Relaxed crystal structures

AcP (Fm-3m), relaxed in r2SCAN+rVV10:
{"group": "Fm-3m", "cell": {"a": 6.291}, "sites": [["Ac", "4a", 0, 0, 0], ["P", "4b", 0.5, 0.5, 0.5]]}

BaSn2P2 (R-3m), relaxed in r2SCAN+rVV10:
{"group": "R-3m", "cell": {"a": 4.172, "c": 27.227}, "sites": [["Ba", "3a", 0, 0, 0], ["Sn", "6c", 0, 0, 0.209], ["P", "6c", 0, 0, 0.4107]]}

AgSi2P3 (Cc), relaxed in r2SCAN+rVV10:
{"group": "Cc", "cell": {"a": 6.54, "b": 11.467, "c": 6.471, "beta": 108.21}, "sites": [["Ag", "4a", 0, 0.0832, 0], ["Si", "4a", 0.0136, 0.4154, -0.0145], ["Si", "4a", -0.0138, 0.7451, -0.0177], ["P", "4a", 0.391, 0.078, 0.114], ["P", "4a", 0.3647, 0.4007, 0.1028], ["P", "4a", 0.3586, 0.7636, 0.1082]]}

AuSi2P3 (Cc), relaxed in r2SCAN+rVV10:
{"group": "Cc", "cell": {"a": 6.5, "b": 11.347, "c": 6.504, "beta": 108.73}, "sites": [["Au", "4a", 0, 0.0926, 0], ["Si", "4a", 0.0148, 0.4192, -0.0034], ["Si", "4a", -0.0094, 0.7496, -0.005], ["P", "4a", 0.3879, 0.0821, 0.1249], ["P", "4a", 0.3715, 0.4108, 0.1095], ["P", "4a", 0.3642, 0.7653, 0.1216]]}

AuGeSiP3 (Cc), relaxed in r2SCAN+rVV10:
{"group": "Cc", "cell": {"a": 6.592, "b": 11.447, "c": 6.607, "beta": 109.07}, "sites": [["Au", "4a", 0, 0.0923, 0], ["Ge", "4a", 0.0171, 0.418, -0.0018], ["Si", "4a", -0.007, 0.7507, -0.0019], ["P", "4a", 0.383, 0.0862, 0.1201], ["P", "4a", 0.3828, 0.4117, 0.1152], ["P", "4a", 0.364, 0.76, 0.1273]]}
